Relaxed structures from a DFT study of the etch step (*Si)(*SiH)SiF2 + HF(g) + H2O(g) → (*SiH)SiF3 + *SiH + H2O(g) (HF breaking the Si-Si back bond, with H2O as the proton's relay; once the site has reacted with 1 HF) on Si(110), with one H on each top Si atom

They can include metastable forms, forms that only their symmetry keeps from distorting, and reference structures, such as a clean host or a free molecule. Many lattices were held, and may come from another functional. Learned potentials proposed many of the starting structures, and made any amorphous part.

A slab (3 F, 27 H, 1 O and 60 Si atoms), relaxed in r2SCAN+rVV10 with the first 24 atoms held:
91
Lattice="11.531 0 0 0 10.8715 0 0 0 27.5" pbc="T T F"
H 0 0.874 6
H 3.844 0.874 6
H 7.687 0.874 6
H 1.922 3.203 6
H 5.766 3.203 6
H 9.609 3.203 6
H 0 6.309 6
H 3.844 6.309 6
H 7.687 6.309 6
H 1.922 8.639 6
H 5.766 8.639 6
H 9.609 8.639 6
Si 0 0 7.214
Si 3.844 0 7.214
Si 7.687 0 7.214
Si 1.922 4.077 7.214
Si 5.766 4.077 7.214
Si 9.609 4.077 7.214
Si 0 5.436 7.214
Si 3.844 5.436 7.214
Si 7.687 5.436 7.214
Si 1.922 9.513 7.214
Si 5.766 9.513 7.214
Si 9.609 9.513 7.214
Si 3.851 1.364 9.123
Si 7.685 1.361 9.134
Si 11.516 1.374 9.114
Si 1.922 2.708 9.119
Si 5.765 2.727 9.149
Si 9.599 2.725 9.126
Si 0.003 6.791 9.122
Si 3.851 6.795 9.119
Si 7.687 6.787 9.133
Si 9.611 8.145 9.12
Si 1.923 8.154 9.122
Si 5.772 8.154 9.124
Si 3.858 0.014 11.042
Si 11.506 0.031 11.031
Si 1.927 4.061 11.034
Si 0.005 5.412 11.024
Si 3.838 5.429 11.03
Si 7.685 5.417 11.05
Si 5.782 9.525 11.033
Si 9.611 9.5 11.035
Si 1.902 9.58 10.991
Si 7.707 0.002 11.056
Si 5.767 4.064 11.104
Si 9.606 4.062 11.06
Si 3.76 6.927 12.829
Si 0.011 6.793 12.911
Si 5.757 8.149 12.93
Si 9.6 8.094 12.92
Si 1.855 8.245 12.888
Si 3.866 1.347 12.984
Si 7.728 1.306 13.017
Si 0.005 1.368 12.971
Si 1.945 2.708 12.96
Si 5.808 2.675 13.034
Si 9.618 2.731 13.007
Si 7.656 6.75 12.973
H 5.038 5.027 14.429
Si 3.702 5.648 14.739
Si 1.96 4.112 14.839
Si 0.058 5.469 14.838
Si 9.662 9.413 14.834
Si 9.683 4.135 14.906
Si 1.918 9.524 14.853
Si 5.767 9.461 14.865
Si 7.739 10.718 14.888
Si 3.863 10.831 14.876
Si 11.521 10.844 14.86
Si 7.758 5.477 14.96
Si 6.199 3.726 15.135
F 7.145 2.609 15.851
H 0.085 6.351 16.043
H 3.888 6.407 16.003
H 9.71 8.544 16.048
H 1.906 8.599 16.026
H 3.869 0.827 16.095
H 11.478 0.827 16.085
H 2.024 3.316 16.099
H 9.76 3.284 16.126
H 7.77 6.436 16.096
H 5.734 8.566 16.06
H 7.828 0.514 16.212
F 5.01 3.618 16.242
H 6.734 1.83 17.942
F 7.327 4.62 17.934
H 5.42 2.561 18.118
H 6.962 3.79 18.259
O 6.263 2.401 18.563

A slab (3 F, 27 H, 1 O and 60 Si atoms), relaxed in r2SCAN+rVV10 with the first 24 atoms held:
91
Lattice="11.531 0 0 0 10.8715 0 0 0 27.5" pbc="T T F"
H 0 0.874 6
H 3.844 0.874 6
H 7.687 0.874 6
H 1.922 3.203 6
H 5.766 3.203 6
H 9.609 3.203 6
H 0 6.309 6
H 3.844 6.309 6
H 7.687 6.309 6
H 1.922 8.639 6
H 5.766 8.639 6
H 9.609 8.639 6
Si 0 0 7.214
Si 3.844 0 7.214
Si 7.687 0 7.214
Si 1.922 4.077 7.214
Si 5.766 4.077 7.214
Si 9.609 4.077 7.214
Si 0 5.436 7.214
Si 3.844 5.436 7.214
Si 7.687 5.436 7.214
Si 1.922 9.513 7.214
Si 5.766 9.513 7.214
Si 9.609 9.513 7.214
Si 3.854 1.364 9.128
Si 7.676 1.36 9.133
Si 11.52 1.374 9.111
Si 1.925 2.708 9.12
Si 9.596 2.715 9.118
Si 0.002 6.794 9.121
Si 3.853 6.789 9.125
Si 7.686 6.79 9.126
Si 1.929 8.153 9.119
Si 5.77 8.156 9.126
Si 9.608 8.151 9.122
Si 5.764 2.733 9.16
Si 11.517 0.025 11.022
Si 1.928 4.056 11.04
Si 9.599 4.053 11.043
Si 3.85 5.408 11.031
Si 7.68 5.413 11.031
Si 11.528 5.396 11.008
Si 5.771 9.529 11.037
Si 9.604 9.525 11.027
Si 1.915 9.574 10.989
Si 3.86 0.033 11.065
Si 7.689 0.018 11.068
Si 5.775 4.046 11.137
Si 3.772 6.877 12.849
Si 1.851 8.189 12.85
Si 7.673 6.762 12.936
Si 11.519 6.78 12.883
Si 5.756 8.129 12.92
Si 9.597 8.116 12.899
Si 0.014 1.362 12.956
Si 3.904 1.385 13.009
Si 7.691 1.355 13.018
Si 1.952 2.705 12.971
Si 9.622 2.711 12.98
Si 5.818 2.783 13.166
H 4.965 5.025 14.695
Si 9.672 4.126 14.849
Si 0.026 5.472 14.814
Si 3.608 5.675 14.82
Si 9.641 9.427 14.823
Si 1.872 9.456 14.8
Si 3.804 10.756 14.823
Si 11.515 10.833 14.837
Si 1.906 4.103 14.854
Si 7.782 5.491 14.894
Si 5.756 9.447 14.851
Si 7.716 10.737 14.857
Si 6.109 3.89 15.419
F 4.669 2.838 15.886
H 0.036 6.356 16.019
H 3.664 6.517 16.042
H 7.966 6.469 16.012
H 1.867 8.561 15.997
H 9.681 8.565 16.042
H 3.68 0.609 16.127
H 11.51 0.798 16.076
F 7.119 2.733 16.072
H 1.918 3.312 16.118
H 9.739 3.288 16.082
H 5.743 8.568 16.064
H 7.795 0.546 16.184
H 4.99 2.158 16.874
F 5.795 4.626 16.862
H 5.333 0.608 17.419
H 6.452 1.715 17.351
O 5.526 1.534 17.648

A slab (3 F, 27 H, 1 O and 60 Si atoms), relaxed in r2SCAN+rVV10 with the first 24 atoms held:
91
Lattice="11.531 0 0 0 10.8715 0 0 0 27.5" pbc="T T F"
H 0 0.874 6
H 3.844 0.874 6
H 7.687 0.874 6
H 1.922 3.203 6
H 5.766 3.203 6
H 9.609 3.203 6
H 0 6.309 6
H 3.844 6.309 6
H 7.687 6.309 6
H 1.922 8.639 6
H 5.766 8.639 6
H 9.609 8.639 6
Si 0 0 7.214
Si 3.844 0 7.214
Si 7.687 0 7.214
Si 1.922 4.077 7.214
Si 5.766 4.077 7.214
Si 9.609 4.077 7.214
Si 0 5.436 7.214
Si 3.844 5.436 7.214
Si 7.687 5.436 7.214
Si 1.922 9.513 7.214
Si 5.766 9.513 7.214
Si 9.609 9.513 7.214
Si 3.853 1.364 9.12
Si 7.678 1.364 9.119
Si 11.525 1.371 9.118
Si 1.926 2.716 9.125
Si 5.764 2.737 9.15
Si 9.599 2.722 9.124
Si 0.003 6.798 9.124
Si 3.85 6.789 9.128
Si 7.686 6.786 9.141
Si 5.769 8.146 9.119
Si 9.609 8.148 9.127
Si 1.928 8.151 9.125
Si 3.855 0.016 11.043
Si 7.692 0.005 11.034
Si 11.528 0.008 11.028
Si 1.932 4.088 11.035
Si 9.602 4.089 11.039
Si 0 5.43 11.033
Si 3.871 5.417 11.037
Si 1.921 9.539 11.021
Si 5.771 9.524 11.019
Si 9.609 9.512 11.04
Si 5.762 4.009 11.14
Si 7.652 5.408 11.057
Si 0.023 1.392 12.926
Si 3.967 1.448 12.908
Si 7.607 1.432 12.894
Si 1.979 2.709 12.933
Si 9.594 2.696 12.927
Si 3.808 6.83 12.915
Si 1.883 8.168 12.921
Si 5.736 8.172 12.942
Si 7.637 6.795 12.965
Si 11.52 6.768 12.962
Si 9.596 8.132 12.953
Si 5.802 2.909 13.242
Si 7.717 10.848 14.723
Si 3.818 10.855 14.731
Si 0.007 0.037 14.828
Si 9.659 4.027 14.848
Si 1.989 4.065 14.843
Si 1.894 9.529 14.832
Si 5.764 9.544 14.847
Si 9.644 9.534 14.839
Si 0.047 5.367 14.858
Si 3.674 5.677 14.933
Si 8.025 5.695 15.014
H 5.013 5.129 15.25
H 8.775 6.752 15.779
H 3.738 0.844 15.996
H 7.789 0.841 15.987
H 3.314 6.645 16.01
H 0.003 0.882 16.063
H 2.009 3.217 16.078
H 9.614 3.175 16.077
H 0.02 6.223 16.084
H 1.918 8.708 16.078
H 5.769 8.705 16.082
H 9.638 8.759 16.113
H 6.585 1.136 16.576
H 4.94 1.176 16.577
Si 6.79 5.323 16.932
O 5.77 1.471 17.093
H 5.806 2.47 17.091
F 5.87 3.997 17.167
F 5.871 6.492 17.471
F 7.893 5.1 18.056

A slab (3 F, 27 H, 1 O and 60 Si atoms), relaxed in r2SCAN+rVV10 with the first 24 atoms held:
91
Lattice="11.531 0 0 0 10.8715 0 0 0 27.5" pbc="T T F"
H 0 0.874 6
H 3.844 0.874 6
H 7.687 0.874 6
H 1.922 3.203 6
H 5.766 3.203 6
H 9.609 3.203 6
H 0 6.309 6
H 3.844 6.309 6
H 7.687 6.309 6
H 1.922 8.639 6
H 5.766 8.639 6
H 9.609 8.639 6
Si 0 0 7.214
Si 3.844 0 7.214
Si 7.687 0 7.214
Si 1.922 4.077 7.214
Si 5.766 4.077 7.214
Si 9.609 4.077 7.214
Si 0 5.436 7.214
Si 3.844 5.436 7.214
Si 7.687 5.436 7.214
Si 1.922 9.513 7.214
Si 5.766 9.513 7.214
Si 9.609 9.513 7.214
Si 3.853 1.364 9.119
Si 7.679 1.364 9.118
Si 11.526 1.372 9.117
Si 1.927 2.717 9.124
Si 5.764 2.736 9.15
Si 9.6 2.722 9.125
Si 0.003 6.797 9.123
Si 3.85 6.789 9.128
Si 7.685 6.786 9.142
Si 5.769 8.147 9.119
Si 9.609 8.147 9.126
Si 1.927 8.15 9.123
Si 3.853 0.014 11.041
Si 7.692 0.006 11.032
Si 11.529 0.009 11.027
Si 1.934 4.089 11.035
Si 9.603 4.089 11.04
Si 0.002 5.43 11.034
Si 3.873 5.418 11.038
Si 1.92 9.537 11.02
Si 5.771 9.525 11.018
Si 9.611 9.514 11.038
Si 5.763 4.009 11.139
Si 7.653 5.408 11.059
Si 0.024 1.393 12.925
Si 3.965 1.443 12.906
Si 7.605 1.434 12.892
Si 1.981 2.709 12.932
Si 9.594 2.695 12.927
Si 3.813 6.829 12.916
Si 1.887 8.167 12.921
Si 5.739 8.173 12.942
Si 7.642 6.797 12.966
Si 11.523 6.769 12.964
Si 9.599 8.135 12.951
Si 5.797 2.906 13.24
Si 3.818 10.854 14.731
Si 7.714 10.85 14.721
Si 0.008 0.038 14.826
Si 9.667 4.025 14.849
Si 1.998 4.065 14.842
Si 1.894 9.528 14.832
Si 5.764 9.544 14.848
Si 9.644 9.539 14.836
Si 0.055 5.365 14.858
Si 3.68 5.68 14.936
Si 8.047 5.707 15.016
H 5.018 5.131 15.255
H 8.818 6.76 15.765
H 3.738 0.844 15.996
H 7.788 0.842 15.985
H 3.315 6.649 16.011
H 0.003 0.882 16.06
H 2.018 3.216 16.075
H 9.622 3.174 16.078
H 0.028 6.218 16.085
H 1.915 8.708 16.079
H 5.773 8.704 16.082
H 9.635 8.767 16.112
H 4.941 1.203 16.561
H 6.587 1.162 16.556
Si 6.815 5.357 16.939
O 5.772 1.502 17.07
H 5.81 2.501 17.065
F 5.906 4.027 17.184
F 5.884 6.525 17.46
F 7.915 5.158 18.07

A slab (3 F, 27 H, 1 O and 60 Si atoms), relaxed in r2SCAN+rVV10 with the first 24 atoms held:
91
Lattice="11.531 0 0 0 10.8715 0 0 0 27.5" pbc="T T F"
H 0 0.874 6
H 3.844 0.874 6
H 7.687 0.874 6
H 1.922 3.203 6
H 5.766 3.203 6
H 9.609 3.203 6
H 0 6.309 6
H 3.844 6.309 6
H 7.687 6.309 6
H 1.922 8.639 6
H 5.766 8.639 6
H 9.609 8.639 6
Si 0 0 7.214
Si 3.844 0 7.214
Si 7.687 0 7.214
Si 1.922 4.077 7.214
Si 5.766 4.077 7.214
Si 9.609 4.077 7.214
Si 0 5.436 7.214
Si 3.844 5.436 7.214
Si 7.687 5.436 7.214
Si 1.922 9.513 7.214
Si 5.766 9.513 7.214
Si 9.609 9.513 7.214
Si 3.842 1.355 9.131
Si 7.686 1.355 9.125
Si 11.529 1.368 9.12
Si 1.925 2.719 9.126
Si 5.764 2.71 9.112
Si 9.601 2.718 9.125
Si 0.001 6.795 9.124
Si 3.846 6.797 9.128
Si 7.687 6.794 9.142
Si 1.922 8.153 9.121
Si 5.767 8.154 9.127
Si 9.612 8.151 9.126
Si 0.006 0.012 11.035
Si 1.93 4.087 11.038
Si 5.76 4.063 11.023
Si 9.601 4.081 11.039
Si 3.854 5.438 11.047
Si 11.525 5.425 11.034
Si 1.919 9.516 11.031
Si 5.768 9.515 11.044
Si 9.623 9.512 11.039
Si 7.696 10.862 11.039
Si 3.847 0.001 11.058
Si 7.672 5.43 11.07
Si 0.02 1.39 12.94
Si 1.954 2.728 12.949
Si 5.782 2.693 12.919
Si 9.606 2.713 12.944
Si 1.885 8.121 12.917
Si 7.696 1.349 12.952
Si 3.85 1.353 12.989
Si 3.837 6.809 12.959
Si 7.645 6.825 12.98
Si 11.509 6.754 12.964
Si 5.738 8.195 12.99
Si 9.604 8.154 12.959
H 5.863 3.624 14.076
Si 0.008 0.014 14.824
Si 1.871 9.471 14.812
Si 9.615 9.564 14.843
Si 7.69 0.017 14.878
Si 9.675 4.036 14.874
Si 2.006 4.057 14.873
Si 0.07 5.362 14.868
Si 5.751 9.567 14.904
Si 3.77 10.817 14.871
Si 3.724 5.632 14.983
Si 8.152 5.81 15.049
H 5.042 5.054 15.351
H 9.087 6.847 15.584
H 3.361 6.613 16.041
H 1.828 8.631 16.046
H 3.545 0.701 16.133
H 0.034 0.862 16.055
H 7.78 0.881 16.089
O 5.392 2.224 16.132
H 1.99 3.185 16.085
H 9.614 3.175 16.092
H 0.041 6.227 16.085
H 5.771 8.674 16.098
H 9.681 8.776 16.108
H 5.971 2.893 16.517
H 4.961 1.82 16.892
Si 7.107 5.685 17.119
F 5.905 6.651 17.466
F 6.615 4.232 17.562
F 8.254 6.028 18.156

A slab (3 F, 27 H, 1 O and 60 Si atoms), relaxed in r2SCAN+rVV10 with the first 24 atoms held:
91
Lattice="11.531 0 0 0 10.8715 0 0 0 27.5" pbc="T T F"
H 0 0.874 6
H 3.844 0.874 6
H 7.687 0.874 6
H 1.922 3.203 6
H 5.766 3.203 6
H 9.609 3.203 6
H 0 6.309 6
H 3.844 6.309 6
H 7.687 6.309 6
H 1.922 8.639 6
H 5.766 8.639 6
H 9.609 8.639 6
Si 0 0 7.214
Si 3.844 0 7.214
Si 7.687 0 7.214
Si 1.922 4.077 7.214
Si 5.766 4.077 7.214
Si 9.609 4.077 7.214
Si 0 5.436 7.214
Si 3.844 5.436 7.214
Si 7.687 5.436 7.214
Si 1.922 9.513 7.214
Si 5.766 9.513 7.214
Si 9.609 9.513 7.214
Si 3.851 1.364 9.124
Si 7.684 1.362 9.133
Si 11.515 1.374 9.113
Si 1.923 2.708 9.119
Si 9.598 2.724 9.121
Si 0.004 6.791 9.121
Si 3.852 6.792 9.121
Si 7.685 6.786 9.135
Si 9.611 8.143 9.119
Si 1.925 8.153 9.122
Si 5.771 8.154 9.125
Si 5.764 2.729 9.155
Si 3.857 0.013 11.042
Si 11.508 0.031 11.03
Si 1.928 4.061 11.035
Si 9.608 4.064 11.048
Si 0.007 5.413 11.023
Si 3.838 5.431 11.036
Si 5.781 9.524 11.034
Si 9.614 9.497 11.033
Si 1.901 9.577 10.991
Si 7.709 10.868 11.049
Si 5.768 4.062 11.119
Si 7.684 5.417 11.055
Si 3.754 6.935 12.832
Si 0.011 6.784 12.916
Si 9.603 8.093 12.92
Si 1.848 8.248 12.891
Si 5.754 8.154 12.935
Si 3.858 1.341 12.987
Si 7.738 1.3 13.009
Si 0.006 1.366 12.971
Si 1.943 2.713 12.964
Si 5.81 2.651 13.044
Si 9.621 2.733 12.987
Si 7.655 6.756 12.977
H 5.008 4.968 14.334
Si 3.712 5.632 14.726
Si 1.955 4.112 14.849
Si 9.661 9.409 14.835
Si 9.688 4.127 14.889
Si 0.055 5.472 14.855
Si 7.753 5.458 14.949
Si 1.917 9.523 14.86
Si 5.766 9.472 14.866
Si 7.744 10.721 14.883
Si 3.856 10.835 14.884
Si 11.517 10.843 14.864
Si 6.173 3.724 15.136
F 7.113 2.648 15.95
H 0.076 6.363 16.05
H 3.971 6.367 15.991
H 9.704 8.535 16.046
H 1.906 8.59 16.027
H 3.864 0.839 16.095
H 11.463 0.826 16.089
H 9.764 3.207 16.055
H 2.032 3.305 16.1
H 7.737 6.367 16.129
H 5.739 8.575 16.061
H 7.832 0.543 16.193
F 5.007 3.71 16.258
H 7.864 2.783 17.651
F 9.621 5.18 17.925
H 9.141 4.386 18.169
O 8.318 3.053 18.465
H 8.894 2.316 18.694

A slab (3 F, 27 H, 1 O and 60 Si atoms), relaxed in r2SCAN+rVV10 with the first 24 atoms held:
91
Lattice="11.531 0 0 0 10.8715 0 0 0 27.5" pbc="T T F"
H 0 0.874 6
H 3.844 0.874 6
H 7.687 0.874 6
H 1.922 3.203 6
H 5.766 3.203 6
H 9.609 3.203 6
H 0 6.309 6
H 3.844 6.309 6
H 7.687 6.309 6
H 1.922 8.639 6
H 5.766 8.639 6
H 9.609 8.639 6
Si 0 0 7.214
Si 3.844 0 7.214
Si 7.687 0 7.214
Si 1.922 4.077 7.214
Si 5.766 4.077 7.214
Si 9.609 4.077 7.214
Si 0 5.436 7.214
Si 3.844 5.436 7.214
Si 7.687 5.436 7.214
Si 1.922 9.513 7.214
Si 5.766 9.513 7.214
Si 9.609 9.513 7.214
Si 3.851 1.364 9.123
Si 7.685 1.362 9.133
Si 11.515 1.375 9.113
Si 1.922 2.709 9.119
Si 9.599 2.725 9.126
Si 0.004 6.79 9.122
Si 3.851 6.793 9.121
Si 7.687 6.786 9.133
Si 9.612 8.144 9.119
Si 1.924 8.154 9.123
Si 5.772 8.154 9.124
Si 5.764 2.728 9.15
Si 3.858 0.014 11.043
Si 11.507 0.032 11.03
Si 1.928 4.061 11.035
Si 0.007 5.411 11.025
Si 3.838 5.43 11.035
Si 7.685 5.416 11.05
Si 5.781 9.525 11.032
Si 9.613 9.498 11.032
Si 1.901 9.58 10.991
Si 5.768 4.063 11.108
Si 9.607 4.061 11.06
Si 7.709 10.869 11.051
Si 3.756 6.931 12.834
Si 0.01 6.791 12.911
Si 5.755 8.149 12.929
Si 9.598 8.091 12.916
Si 1.852 8.248 12.889
Si 3.865 1.347 12.986
Si 7.73 1.3 13.012
Si 0.007 1.366 12.972
Si 1.945 2.711 12.963
Si 5.812 2.669 13.035
Si 9.617 2.727 13.005
Si 7.653 6.749 12.973
H 5.011 4.987 14.37
Si 3.706 5.639 14.737
Si 1.955 4.11 14.847
Si 0.052 5.466 14.839
Si 9.664 9.411 14.829
Si 9.672 4.135 14.901
Si 1.922 9.525 14.856
Si 5.765 9.461 14.862
Si 7.741 10.712 14.881
Si 3.863 10.835 14.882
Si 11.522 10.842 14.861
Si 7.743 5.473 14.958
Si 6.179 3.725 15.136
F 7.117 2.605 15.877
H 0.074 6.351 16.043
H 3.94 6.377 16.004
H 9.707 8.543 16.044
H 1.911 8.593 16.024
H 3.876 0.833 16.098
H 11.471 0.826 16.085
H 2.023 3.306 16.1
H 9.743 3.28 16.12
H 7.761 6.429 16.097
H 5.734 8.561 16.054
H 7.836 0.515 16.202
F 4.991 3.633 16.229
H 6.622 1.995 17.685
F 7.145 4.706 17.963
H 6.884 3.842 18.292
O 6.496 2.326 18.587
H 7.15 1.866 19.124

A slab (3 F, 27 H, 1 O and 60 Si atoms), relaxed in r2SCAN+rVV10 with the first 24 atoms held:
91
Lattice="11.531 0 0 0 10.8715 0 0 0 27.5" pbc="T T F"
H 0 0.874 6
H 3.844 0.874 6
H 7.687 0.874 6
H 1.922 3.203 6
H 5.766 3.203 6
H 9.609 3.203 6
H 0 6.309 6
H 3.844 6.309 6
H 7.687 6.309 6
H 1.922 8.639 6
H 5.766 8.639 6
H 9.609 8.639 6
Si 0 0 7.214
Si 3.844 0 7.214
Si 7.687 0 7.214
Si 1.922 4.077 7.214
Si 5.766 4.077 7.214
Si 9.609 4.077 7.214
Si 0 5.436 7.214
Si 3.844 5.436 7.214
Si 7.687 5.436 7.214
Si 1.922 9.513 7.214
Si 5.766 9.513 7.214
Si 9.609 9.513 7.214
Si 3.851 1.364 9.123
Si 7.686 1.362 9.133
Si 11.515 1.374 9.113
Si 1.923 2.708 9.119
Si 9.599 2.725 9.126
Si 0.004 6.79 9.122
Si 3.851 6.793 9.121
Si 7.687 6.786 9.134
Si 9.612 8.144 9.119
Si 1.924 8.154 9.122
Si 5.772 8.153 9.124
Si 5.765 2.728 9.15
Si 3.858 0.014 11.043
Si 11.507 0.032 11.03
Si 1.928 4.061 11.035
Si 0.007 5.411 11.025
Si 3.839 5.43 11.034
Si 5.782 9.525 11.033
Si 9.614 9.498 11.032
Si 1.902 9.579 10.991
Si 7.71 10.868 11.05
Si 5.769 4.063 11.107
Si 9.608 4.061 11.06
Si 7.686 5.416 11.052
Si 3.757 6.931 12.833
Si 0.011 6.79 12.912
Si 5.756 8.149 12.929
Si 9.6 8.092 12.917
Si 1.853 8.248 12.889
Si 3.865 1.347 12.985
Si 7.732 1.3 13.01
Si 0.008 1.366 12.972
Si 1.946 2.713 12.964
Si 5.813 2.666 13.034
Si 9.618 2.727 13.005
Si 7.655 6.749 12.975
H 5.005 4.974 14.357
Si 3.708 5.637 14.735
Si 1.954 4.112 14.849
Si 0.05 5.466 14.84
Si 9.666 9.411 14.83
Si 9.671 4.135 14.901
Si 1.923 9.523 14.856
Si 5.766 9.462 14.862
Si 7.743 10.713 14.88
Si 3.864 10.835 14.882
Si 11.525 10.842 14.861
Si 7.74 5.472 14.959
Si 6.174 3.723 15.134
F 7.117 2.612 15.882
H 0.073 6.353 16.042
H 3.957 6.371 16.001
H 9.705 8.539 16.043
H 1.915 8.591 16.024
H 3.874 0.834 16.097
H 11.479 0.828 16.083
H 2.026 3.309 16.103
H 9.742 3.282 16.122
H 7.757 6.418 16.106
H 5.735 8.563 16.055
H 7.836 0.52 16.199
F 4.981 3.625 16.219
H 6.673 1.994 17.674
F 7.065 4.724 18.002
H 6.82 3.85 18.313
O 6.467 2.318 18.564
H 7.069 1.86 19.158

A slab (3 F, 27 H, 1 O and 60 Si atoms), relaxed in r2SCAN+rVV10 with the first 24 atoms held:
91
Lattice="11.531 0 0 0 10.8715 0 0 0 27.5" pbc="T T F"
H 0 0.874 6
H 3.844 0.874 6
H 7.687 0.874 6
H 1.922 3.203 6
H 5.766 3.203 6
H 9.609 3.203 6
H 0 6.309 6
H 3.844 6.309 6
H 7.687 6.309 6
H 1.922 8.639 6
H 5.766 8.639 6
H 9.609 8.639 6
Si 0 0 7.214
Si 3.844 0 7.214
Si 7.687 0 7.214
Si 1.922 4.077 7.214
Si 5.766 4.077 7.214
Si 9.609 4.077 7.214
Si 0 5.436 7.214
Si 3.844 5.436 7.214
Si 7.687 5.436 7.214
Si 1.922 9.513 7.214
Si 5.766 9.513 7.214
Si 9.609 9.513 7.214
Si 3.851 1.367 9.122
Si 7.685 1.364 9.133
Si 11.516 1.376 9.114
Si 1.922 2.71 9.119
Si 9.599 2.726 9.125
Si 0.003 6.789 9.123
Si 3.851 6.792 9.12
Si 7.686 6.784 9.136
Si 9.611 8.143 9.12
Si 1.923 8.152 9.123
Si 5.772 8.152 9.122
Si 5.765 2.73 9.154
Si 3.856 0.014 11.037
Si 7.706 -0.001 11.048
Si 11.509 0.031 11.029
Si 1.929 4.06 11.037
Si 0.006 5.41 11.027
Si 3.839 5.431 11.036
Si 5.78 9.528 11.023
Si 9.613 9.502 11.03
Si 1.902 9.577 10.991
Si 5.767 4.061 11.119
Si 9.606 4.06 11.061
Si 7.684 5.418 11.059
Si 3.763 6.942 12.827
Si 0.011 6.797 12.909
Si 9.603 8.105 12.92
Si 5.751 8.181 12.933
Si 1.853 8.253 12.895
Si 3.859 1.323 12.993
Si 7.727 1.284 13.021
Si 0.008 1.359 12.974
Si 5.805 2.645 13.04
Si 1.948 2.702 12.961
Si 9.615 2.713 12.996
Si 7.649 6.78 12.966
H 5.004 4.97 14.349
Si 3.705 5.642 14.722
Si 1.956 4.111 14.837
Si 0.053 5.467 14.832
Si 9.66 9.418 14.839
Si 9.679 4.13 14.88
Si 7.751 5.47 14.924
Si 1.919 9.522 14.869
Si 5.761 9.452 14.9
Si 7.731 10.712 14.905
Si 3.862 10.826 14.904
Si 11.522 10.842 14.87
Si 6.174 3.738 15.117
F 7.124 2.674 15.934
H 0.068 6.341 16.043
H 3.956 6.369 15.992
H 5.735 8.472 16.017
H 9.713 8.53 16.039
H 1.902 8.583 16.03
H 11.469 0.835 16.087
H 3.844 0.869 16.082
H 2.029 3.317 16.097
H 9.735 3.288 16.109
H 7.748 6.353 16.128
H 7.842 0.562 16.194
F 5.02 3.712 16.267
H 6.483 2.054 17.596
F 5.413 10.225 17.862
H 5.592 0.274 18.088
H 5.137 2.325 18.245
O 5.921 1.772 18.334

A slab (3 F, 25 H and 60 Si atoms), relaxed in r2SCAN+rVV10 with the first 24 atoms held:
88
Lattice="11.531 0 0 0 10.8715 0 0 0 27.5" pbc="T T F"
H 0 0.874 6
H 3.844 0.874 6
H 7.687 0.874 6
H 1.922 3.203 6
H 5.766 3.203 6
H 9.609 3.203 6
H 0 6.309 6
H 3.844 6.309 6
H 7.687 6.309 6
H 1.922 8.639 6
H 5.766 8.639 6
H 9.609 8.639 6
Si 0 0 7.214
Si 3.844 0 7.214
Si 7.687 0 7.214
Si 1.922 4.077 7.214
Si 5.766 4.077 7.214
Si 9.609 4.077 7.214
Si 0 5.436 7.214
Si 3.844 5.436 7.214
Si 7.687 5.436 7.214
Si 1.922 9.513 7.214
Si 5.766 9.513 7.214
Si 9.609 9.513 7.214
Si 3.844 1.359 9.125
Si 7.688 1.358 9.124
Si 11.523 1.364 9.122
Si 1.92 2.717 9.126
Si 5.765 2.716 9.121
Si 9.604 2.723 9.124
Si 0.002 6.793 9.125
Si 3.845 6.797 9.123
Si 7.689 6.791 9.143
Si 5.769 8.149 9.123
Si 9.612 8.148 9.127
Si 1.921 8.152 9.122
Si 11.525 0.006 11.037
Si 1.923 4.084 11.038
Si 5.761 4.077 11.034
Si 9.608 4.084 11.041
Si -0.001 5.44 11.047
Si 3.841 5.441 11.039
Si 1.911 9.526 11.026
Si 5.774 9.506 11.039
Si 3.849 10.861 11.035
Si 7.7 10.854 11.029
Si 7.68 5.431 11.075
Si 9.615 9.494 11.053
Si 7.708 1.332 12.941
Si 0.017 1.378 12.945
Si 1.952 2.718 12.946
Si 5.788 2.667 12.904
Si 9.612 2.711 12.941
Si 3.808 6.84 12.926
Si 1.889 8.186 12.944
Si 3.854 1.34 12.954
Si 7.641 6.781 13.015
Si 11.522 6.79 12.973
Si 9.587 8.142 12.99
Si 5.745 8.169 12.974
H 5.834 3.51 14.129
Si 0.006 0.026 14.853
Si 7.688 0.001 14.873
Si 9.682 4.044 14.859
Si 1.981 4.067 14.859
Si 0.058 5.385 14.859
Si 3.691 5.647 14.922
Si 1.911 9.541 14.865
Si 5.766 9.53 14.885
Si 9.623 9.554 14.876
Si 3.843 10.868 14.879
Si 8.017 5.675 15.079
H 5.02 5.045 15.156
H 8.722 6.734 15.867
H 3.407 6.602 16.026
H 0.003 0.899 16.066
H 3.839 0.887 16.078
H 7.678 0.899 16.066
H 1.99 3.213 16.084
H 9.674 3.167 16.067
H 0.033 6.238 16.085
H 5.775 8.64 16.086
H 1.881 8.67 16.076
H 9.671 8.738 16.123
F 6.091 3.438 16.696
Si 6.777 4.858 16.867
F 5.711 5.827 17.524
F 7.888 4.646 17.98
